Relaxed structures from a DFT study of Mo on Co's site at the prismatic ⟨a⟩ edge dislocation in Co (P63/mmc)

They can include metastable forms and reference structures, such as a clean host or a free molecule. Learned potentials proposed many of the starting structures, and made any amorphous part.

The defect in the dipole's cell (Co647Mo, net moment 1068 μB), relaxed in RPBE with the first 414 atoms held:
648
Lattice="34.2018 0 0 1.196 26.1624 0 0 0 8.156" pbc="T T T"
Co 28.325 1.156 0.001
Co 30.947 1.248 0.001
Co 17.907 1.325 0.001
Co 15.282 1.448 0.001
Co 33.582 1.363 0.001
Co 2.027 1.491 0.001
Co 4.681 1.609 0.001
Co 12.645 1.569 0.001
Co 7.336 1.68 0.001
Co 10.004 1.654 0.001
Co 21.863 3.33 0.001
Co 24.433 3.286 0.001
Co 27.003 3.29 0.001
Co 29.584 3.343 0.001
Co 19.279 3.416 0.001
Co 32.184 3.433 0.001
Co 0.604 3.548 0.001
Co 16.681 3.523 0.001
Co 14.055 3.643 0.001
Co 3.256 3.677 0.001
Co 5.948 3.788 0.001
Co 8.689 3.794 0.001
Co 11.393 3.764 0.001
Co 20.625 5.539 0.001
Co 23.17 5.476 0.001
Co 25.712 5.454 0
Co 28.258 5.478 0
Co 30.814 5.542 0
Co 18.069 5.632 0.001
Co 33.387 5.639 0
Co 15.489 5.74 0.001
Co 1.791 5.756 0
Co 4.462 5.893 0
Co 12.86 5.859 0.001
Co 7.307 5.96 0.001
Co 10.089 5.976 0.001
Co 24.451 7.643 0
Co 26.961 7.641 0
Co 21.945 7.691 0.001
Co 29.471 7.686 0
Co 19.448 7.778 0.001
Co 31.973 7.774 0
Co 16.964 7.889 0.001
Co 34.456 7.896 0.001
Co 14.511 8.026 0.001
Co 2.693 8.055 0.001
Co 12.108 8.194 0.001
Co 5.075 8.252 0.001
Co 7.418 8.374 0.002
Co 9.756 8.363 0.001
Co 33.101 10.05 0.001
Co 1.332 10.203 0.001
Co 15.864 10.191 0.001
Co 13.442 10.341 0.001
Co 3.75 10.373 0.001
Co 6.172 10.517 0.001
Co 11.025 10.488 0.001
Co 8.597 10.565 0.001
Co 34.24 12.359 0.001
Co 2.466 12.515 0.001
Co 14.72 12.501 0.001
Co 4.905 12.645 0.001
Co 12.286 12.629 0.001
Co 7.365 12.718 0.001
Co 9.833 12.71 0.001
Co 1.202 14.665 0.001
Co 3.648 14.791 0.001
Co 13.531 14.785 0.001
Co 6.114 14.875 0.001
Co 8.594 14.902 0.001
Co 11.071 14.87 0.001
Co 2.369 16.935 0.001
Co 4.845 17.024 0.001
Co 12.322 17.026 0.001
Co 7.337 17.072 0.001
Co 9.833 17.072 0.001
Co 1.031 19.062 0.001
Co 3.535 19.158 0.001
Co 6.054 19.223 0.001
Co 8.577 19.248 0.001
Co 11.097 19.229 0.001
Co 13.61 19.169 0.001
Co 2.163 21.256 0.001
Co 4.732 21.344 0.001
Co 14.95 21.284 0.001
Co 7.291 21.399 0.001
Co 9.845 21.406 0.001
Co 12.396 21.365 0.001
Co 34.966 23.315 0.001
Co 3.377 23.429 0.001
Co 5.975 23.517 0.001
Co 11.141 23.542 0.001
Co 13.726 23.47 0.001
Co 8.561 23.56 0.001
Co 17.711 25.425 0.001
Co 33.546 25.354 0.001
Co 1.986 25.481 0.001
Co 15.089 25.548 0.001
Co 4.62 25.599 0.001
Co 12.473 25.646 0.001
Co 7.243 25.683 0.001
Co 9.857 25.705 0.001
Co 29.657 0.562 2.04
Co 16.566 0.744 2.04
Co 32.291 0.679 2.04
Co 0.731 0.806 2.04
Co 3.376 0.924 2.04
Co 13.939 0.867 2.04
Co 6.025 1.021 2.04
Co 8.662 1.047 2.04
Co 11.309 0.97 2.04
Co 23.138 2.623 2.04
Co 25.718 2.604 2.04
Co 28.304 2.644 2.04
Co 20.552 2.698 2.04
Co 30.901 2.732 2.04
Co 17.96 2.802 2.04
Co 33.513 2.845 2.04
Co 15.352 2.922 2.04
Co 1.942 2.969 2.04
Co 12.724 3.042 2.04
Co 4.597 3.087 2.04
Co 10.064 3.137 2.04
Co 7.308 3.195 2.04
Co 21.884 4.802 2.04
Co 24.435 4.759 2.039
Co 26.988 4.764 2.04
Co 29.547 4.817 2.04
Co 19.329 4.884 2.04
Co 32.116 4.905 2.04
Co 0.498 5.011 2.04
Co 16.766 4.986 2.04
Co 3.113 5.12 2.04
Co 14.178 5.092 2.04
Co 5.794 5.2 2.04
Co 8.76 5.176 2.04
Co 11.54 5.184 2.04
Co 23.183 6.936 2.039
Co 25.704 6.915 2.039
Co 28.227 6.94 2.039
Co 20.671 6.998 2.04
Co 30.746 7.003 2.039
Co 18.172 7.089 2.04
Co 33.251 7.098 2.04
Co 1.523 7.213 2.04
Co 15.695 7.195 2.04
Co 3.937 7.349 2.04
Co 13.263 7.314 2.04
Co 10.896 7.438 2.04
Co 6.281 7.463 2.041
Co 8.582 7.479 2.041
Co 31.914 9.225 2.04
Co 17.037 9.339 2.04
Co 34.367 9.346 2.04
Co 2.593 9.495 2.04
Co 14.605 9.47 2.04
Co 12.192 9.616 2.04
Co 5.001 9.655 2.04
Co 9.791 9.741 2.04
Co 7.399 9.761 2.041
Co 33.081 11.494 2.04
Co 1.31 11.644 2.04
Co 15.879 11.634 2.04
Co 3.734 11.798 2.04
Co 13.454 11.774 2.04
Co 6.161 11.919 2.04
Co 11.028 11.897 2.04
Co 8.596 11.958 2.04
Co 34.246 13.8 2.04
Co 14.705 13.942 2.04
Co 2.472 13.952 2.04
Co 4.911 14.076 2.04
Co 7.362 14.142 2.04
Co 9.819 14.136 2.04
Co 12.267 14.062 2.04
Co 1.183 16.109 2.04
Co 3.635 16.233 2.04
Co 13.528 16.227 2.04
Co 6.105 16.314 2.04
Co 8.584 16.34 2.04
Co 11.061 16.309 2.04
Co 2.308 18.386 2.04
Co 4.811 18.475 2.04
Co 7.321 18.523 2.04
Co 9.83 18.522 2.04
Co 12.336 18.475 2.04
Co 35.093 20.521 2.04
Co 3.465 20.619 2.04
Co 13.654 20.628 2.04
Co 6.022 20.685 2.04
Co 8.568 20.71 2.04
Co 11.11 20.689 2.04
Co 33.674 22.612 2.04
Co 2.094 22.727 2.04
Co 4.695 22.818 2.04
Co 12.416 22.836 2.04
Co 14.999 22.752 2.04
Co 7.276 22.873 2.04
Co 9.846 22.879 2.04
Co 32.25 24.669 2.04
Co 16.37 24.843 2.04
Co 34.897 24.797 2.04
Co 3.33 24.912 2.04
Co 5.953 25.005 2.04
Co 8.555 25.049 2.04
Co 11.148 25.03 2.04
Co 13.756 24.95 2.04
Co 28.325 1.156 4.079
Co 30.947 1.248 4.079
Co 17.907 1.325 4.079
Co 15.282 1.448 4.079
Co 33.582 1.363 4.079
Co 2.027 1.491 4.079
Co 4.681 1.609 4.079
Co 12.645 1.569 4.079
Co 7.336 1.68 4.079
Co 10.004 1.654 4.079
Co 21.863 3.33 4.079
Co 24.433 3.286 4.079
Co 27.003 3.29 4.079
Co 29.584 3.343 4.079
Co 19.279 3.416 4.079
Co 32.184 3.433 4.079
Co 0.604 3.548 4.078
Co 16.681 3.523 4.079
Co 14.055 3.643 4.079
Co 3.256 3.677 4.079
Co 5.948 3.788 4.079
Co 8.689 3.794 4.079
Co 11.393 3.764 4.079
Co 20.625 5.539 4.079
Co 23.17 5.476 4.079
Co 25.712 5.454 4.078
Co 28.258 5.478 4.078
Co 30.814 5.542 4.078
Co 18.069 5.632 4.079
Co 33.387 5.639 4.078
Co 15.489 5.74 4.079
Co 1.791 5.756 4.078
Co 4.462 5.893 4.078
Co 12.86 5.859 4.079
Co 7.307 5.96 4.079
Co 10.089 5.976 4.079
Co 24.451 7.643 4.078
Co 26.961 7.641 4.078
Co 21.945 7.691 4.079
Co 29.471 7.686 4.078
Co 19.448 7.778 4.079
Co 31.973 7.774 4.078
Co 16.964 7.889 4.079
Co 34.456 7.897 4.079
Co 14.511 8.026 4.079
Co 2.693 8.055 4.079
Co 12.108 8.194 4.079
Co 5.075 8.252 4.079
Co 7.418 8.374 4.08
Co 9.756 8.363 4.079
Co 33.101 10.05 4.079
Co 1.332 10.203 4.079
Co 15.864 10.191 4.079
Co 13.442 10.341 4.079
Co 3.75 10.373 4.079
Co 6.172 10.517 4.079
Co 11.025 10.488 4.079
Co 8.597 10.565 4.079
Co 34.24 12.359 4.079
Co 2.466 12.515 4.079
Co 14.72 12.501 4.079
Co 4.905 12.645 4.079
Co 12.286 12.629 4.079
Co 7.365 12.718 4.079
Co 9.833 12.71 4.079
Co 1.202 14.665 4.079
Co 3.648 14.791 4.079
Co 13.531 14.785 4.079
Co 6.114 14.875 4.079
Co 8.594 14.902 4.079
Co 11.071 14.87 4.079
Co 2.369 16.935 4.079
Co 4.845 17.024 4.079
Co 12.322 17.026 4.079
Co 7.337 17.072 4.079
Co 9.833 17.072 4.079
Co 1.031 19.062 4.079
Co 3.535 19.158 4.079
Co 6.054 19.223 4.079
Co 8.577 19.248 4.079
Co 11.097 19.229 4.079
Co 13.61 19.169 4.079
Co 2.163 21.256 4.079
Co 4.732 21.344 4.079
Co 14.95 21.284 4.079
Co 7.291 21.399 4.079
Co 9.845 21.406 4.079
Co 12.396 21.365 4.079
Co 34.966 23.315 4.079
Co 3.377 23.429 4.079
Co 5.975 23.517 4.079
Co 11.141 23.542 4.079
Co 13.726 23.47 4.079
Co 8.561 23.56 4.079
Co 17.711 25.425 4.079
Co 33.546 25.354 4.079
Co 1.986 25.481 4.079
Co 15.089 25.548 4.079
Co 4.62 25.599 4.079
Co 12.473 25.646 4.079
Co 7.243 25.683 4.079
Co 9.857 25.705 4.079
Co 29.657 0.562 6.118
Co 16.566 0.744 6.118
Co 32.291 0.679 6.118
Co 0.731 0.806 6.118
Co 3.376 0.924 6.118
Co 13.939 0.867 6.118
Co 6.025 1.021 6.118
Co 8.662 1.047 6.118
Co 11.309 0.97 6.118
Co 23.138 2.623 6.118
Co 25.718 2.604 6.118
Co 28.304 2.644 6.118
Co 20.552 2.698 6.118
Co 30.901 2.732 6.118
Co 17.96 2.802 6.118
Co 33.513 2.845 6.118
Co 15.352 2.922 6.118
Co 1.942 2.969 6.118
Co 12.724 3.042 6.118
Co 4.597 3.087 6.118
Co 10.064 3.137 6.118
Co 7.308 3.195 6.118
Co 21.884 4.802 6.118
Co 24.435 4.759 6.117
Co 26.988 4.764 6.118
Co 29.547 4.817 6.118
Co 19.329 4.884 6.118
Co 32.116 4.905 6.118
Co 0.498 5.011 6.118
Co 16.766 4.986 6.118
Co 3.113 5.12 6.118
Co 14.178 5.092 6.118
Co 5.794 5.2 6.118
Co 8.76 5.176 6.118
Co 11.54 5.184 6.118
Co 23.183 6.936 6.117
Co 25.704 6.915 6.117
Co 28.227 6.94 6.117
Co 20.671 6.998 6.118
Co 30.746 7.003 6.117
Co 18.172 7.089 6.118
Co 33.251 7.098 6.118
Co 1.523 7.213 6.118
Co 15.695 7.195 6.118
Co 3.937 7.349 6.118
Co 13.263 7.314 6.118
Co 10.896 7.438 6.118
Co 6.281 7.463 6.119
Co 8.582 7.479 6.119
Co 31.914 9.225 6.118
Co 17.037 9.339 6.118
Co 34.367 9.346 6.118
Co 2.593 9.495 6.118
Co 14.605 9.47 6.118
Co 12.192 9.616 6.118
Co 5.001 9.655 6.118
Co 9.791 9.741 6.118
Co 7.399 9.761 6.119
Co 33.081 11.494 6.118
Co 1.31 11.644 6.118
Co 15.879 11.634 6.118
Co 3.734 11.798 6.118
Co 13.454 11.774 6.118
Co 6.161 11.919 6.118
Co 11.028 11.897 6.118
Co 8.596 11.958 6.118
Co 34.246 13.8 6.118
Co 14.705 13.942 6.118
Co 2.472 13.952 6.118
Co 4.911 14.076 6.118
Co 7.362 14.142 6.118
Co 9.819 14.136 6.118
Co 12.267 14.062 6.118
Co 1.183 16.109 6.118
Co 3.635 16.233 6.118
Co 13.528 16.227 6.118
Co 6.105 16.314 6.118
Co 8.584 16.34 6.118
Co 11.061 16.309 6.118
Co 2.308 18.386 6.118
Co 4.811 18.475 6.118
Co 7.321 18.523 6.118
Co 9.83 18.522 6.118
Co 12.336 18.475 6.118
Co 35.093 20.521 6.118
Co 3.465 20.619 6.118
Co 13.654 20.628 6.118
Co 6.022 20.685 6.118
Co 8.568 20.71 6.118
Co 11.11 20.689 6.118
Co 33.674 22.612 6.118
Co 2.094 22.727 6.118
Co 4.695 22.818 6.118
Co 12.416 22.836 6.118
Co 14.999 22.752 6.118
Co 7.276 22.873 6.118
Co 9.846 22.879 6.118
Co 32.25 24.669 6.118
Co 16.37 24.843 6.118
Co 34.897 24.797 6.118
Co 3.33 24.912 6.118
Co 5.953 25.005 6.118
Co 8.555 25.049 6.118
Co 11.148 25.03 6.118
Co 13.756 24.95 6.118
Co 23.129 1.137 0.001
Co 25.723 1.113 0.001
Co 20.519 1.221 0.001
Co 25.697 9.822 0.001
Co 28.177 9.844 0
Co 20.754 9.942 0.001
Co 23.22 9.857 0.001
Co 30.647 9.925 0
Co 18.301 10.059 0.001
Co 24.464 12.027 0
Co 26.921 12.014 0.001
Co 22.015 12.106 0.002
Co 29.372 12.079 0
Co 19.58 12.233 0.001
Co 31.811 12.201 0
Co 17.148 12.364 0.001
Co 25.692 14.199 -0.001
Co 28.123 14.236 0
Co 23.256 14.269 0.004
Co 20.835 14.406 0
Co 30.552 14.353 0
Co 18.407 14.538 0.001
Co 32.974 14.512 0.001
Co 15.974 14.668 0.001
Co 26.888 16.402 0.013
Co 22.111 16.575 0.009
Co 19.686 16.705 0
Co 31.697 16.659 0.002
Co 17.25 16.829 0.002
Co 34.121 16.812 0.001
Co 14.795 16.939 0.001
Co 28.048 18.697 0.019
Co 21.023 18.863 0.006
Co 32.774 18.948 -0.001
Co 18.584 18.975 0
Co 16.108 19.078 0
Co 25.446 20.976 0.017
Co 28.467 20.97 0.003
Co 31.159 21.041 0.003
Co 17.505 21.184 0.001
Co 33.78 21.152 0.001
Co 24.186 23.04 0.002
Co 26.941 22.954 -0.001
Co 29.669 23.071 0.003
Co 32.332 23.191 0.001
Co 18.913 23.252 0.001
Co 16.314 23.369 0.001
Co 25.609 25.116 0.002
Co 28.243 25.134 0
Co 22.957 25.204 0.001
Co 30.897 25.235 0.002
Co 20.327 25.31 -0.001
Co 21.801 0.528 2.04
Co 24.421 0.462 2.04
Co 27.034 0.476 2.04
Co 19.182 0.63 2.04
Co 21.959 9.141 2.04
Co 24.447 9.092 2.039
Co 26.943 9.09 2.039
Co 29.437 9.134 2.039
Co 19.488 9.228 2.04
Co 23.211 11.297 2.04
Co 25.687 11.26 2.04
Co 28.17 11.28 2.039
Co 20.751 11.384 2.04
Co 30.636 11.363 2.04
Co 18.311 11.504 2.04
Co 26.922 13.434 2.04
Co 21.999 13.542 2.04
Co 24.452 13.455 2.04
Co 29.384 13.504 2.04
Co 31.824 13.635 2.04
Co 19.568 13.674 2.04
Co 17.138 13.807 2.04
Co 25.715 15.58 2.04
Co 28.136 15.628 2.04
Co 23.261 15.682 2.04
Co 20.848 15.842 2.04
Co 30.554 15.767 2.04
Co 32.962 15.95 2.04
Co 18.422 15.98 2.04
Co 15.983 16.112 2.04
Co 26.962 17.794 2.04
Mo 24.599 17.875 2.04
Co 29.289 17.877 2.04
Co 22.157 18.003 2.04
Co 31.626 18.099 2.04
Co 19.757 18.152 2.04
Co 17.312 18.278 2.04
Co 34.043 18.261 2.04
Co 14.831 18.389 2.04
Co 26.873 20.205 2.04
Co 21.377 20.331 2.04
Co 24.047 20.304 2.04
Co 29.779 20.251 2.04
Co 18.771 20.432 2.04
Co 32.483 20.406 2.04
Co 16.204 20.535 2.04
Co 25.558 22.388 2.04
Co 28.304 22.367 2.04
Co 20.198 22.538 2.04
Co 22.825 22.458 2.04
Co 31.01 22.478 2.04
Co 17.588 22.647 2.04
Co 24.261 24.528 2.04
Co 26.934 24.483 2.04
Co 29.591 24.548 2.04
Co 21.609 24.623 2.04
Co 18.986 24.727 2.04
Co 23.129 1.137 4.079
Co 25.723 1.113 4.079
Co 20.519 1.221 4.079
Co 25.697 9.822 4.078
Co 28.177 9.844 4.079
Co 20.754 9.942 4.079
Co 23.22 9.857 4.079
Co 30.647 9.925 4.079
Co 18.301 10.059 4.079
Co 24.464 12.027 4.08
Co 26.921 12.014 4.078
Co 22.015 12.106 4.078
Co 29.372 12.079 4.079
Co 19.58 12.233 4.079
Co 31.811 12.201 4.079
Co 17.148 12.364 4.079
Co 25.692 14.199 4.08
Co 28.123 14.236 4.079
Co 23.256 14.269 4.076
Co 20.835 14.406 4.08
Co 30.552 14.353 4.079
Co 18.407 14.538 4.079
Co 32.974 14.512 4.079
Co 15.974 14.668 4.079
Co 24.501 16.403 4.1
Co 26.888 16.402 4.067
Co 29.289 16.493 4.083
Co 22.111 16.575 4.072
Co 19.686 16.705 4.08
Co 31.697 16.659 4.078
Co 17.25 16.829 4.079
Co 34.121 16.812 4.079
Co 14.795 16.939 4.079
Co 28.048 18.697 4.061
Co 23.404 18.759 4.099
Co 30.377 18.806 4.087
Co 21.023 18.863 4.075
Co 32.774 18.948 4.08
Co 18.584 18.975 4.08
Co 16.107 19.078 4.08
Co 22.701 21.001 4.082
Co 25.446 20.976 4.063
Co 28.467 20.97 4.077
Co 31.159 21.041 4.077
Co 20.08 21.082 4.082
Co 17.505 21.184 4.079
Co 33.78 21.152 4.079
Co 24.186 23.04 4.079
Co 26.941 22.954 4.08
Co 21.527 23.143 4.082
Co 29.669 23.071 4.077
Co 32.332 23.191 4.078
Co 18.913 23.252 4.079
Co 16.314 23.369 4.08
Co 25.609 25.117 4.078
Co 28.243 25.134 4.08
Co 22.957 25.204 4.079
Co 30.897 25.235 4.079
Co 20.327 25.31 4.081
Co 25.754 18.697 4.207
Co 21.803 0.522 6.118
Co 24.42 0.458 6.118
Co 27.033 0.476 6.118
Co 19.186 0.625 6.118
Co 21.959 9.141 6.118
Co 24.447 9.092 6.117
Co 26.943 9.09 6.117
Co 29.437 9.135 6.117
Co 19.488 9.228 6.118
Co 23.211 11.297 6.118
Co 25.687 11.26 6.118
Co 28.169 11.283 6.117
Co 20.751 11.384 6.118
Co 30.635 11.365 6.117
Co 18.311 11.504 6.118
Co 26.92 13.437 6.118
Co 21.998 13.539 6.118
Co 24.451 13.457 6.118
Co 29.381 13.508 6.118
Co 31.821 13.639 6.118
Co 19.567 13.673 6.118
Co 17.138 13.808 6.118
Co 25.705 15.599 6.118
Co 28.124 15.63 6.118
Co 23.252 15.677 6.118
Co 20.846 15.837 6.118
Co 30.544 15.776 6.118
Co 18.423 15.981 6.118
Co 32.957 15.951 6.118
Co 15.984 16.112 6.118
Co 24.529 17.785 6.118
Co 26.919 17.769 6.118
Co 29.24 17.898 6.118
Co 22.177 17.986 6.118
Co 19.773 18.149 6.118
Co 31.613 18.096 6.118
Co 17.317 18.279 6.118
Co 34.037 18.261 6.118
Co 14.833 18.389 6.118
Co 24.171 20.182 6.118
Co 26.966 20.217 6.119
Co 21.403 20.312 6.118
Co 29.8 20.266 6.118
Co 18.779 20.429 6.118
Co 32.482 20.405 6.118
Co 16.206 20.535 6.118
Co 22.866 22.409 6.118
Co 25.566 22.361 6.118
Co 28.317 22.377 6.118
Co 20.209 22.528 6.118
Co 31.016 22.483 6.118
Co 17.591 22.646 6.118
Co 24.266 24.513 6.118
Co 26.93 24.479 6.118
Co 21.623 24.606 6.118
Co 29.594 24.552 6.118
Co 18.99 24.723 6.118
Co 25.755 18.697 8.03
Co 24.501 16.403 8.136
Co 23.404 18.759 8.136
Co 30.377 18.806 8.149
Co 29.29 16.493 8.152
Co 22.701 21.001 8.154
Co 20.08 21.082 8.155
Co 21.527 23.143 8.154
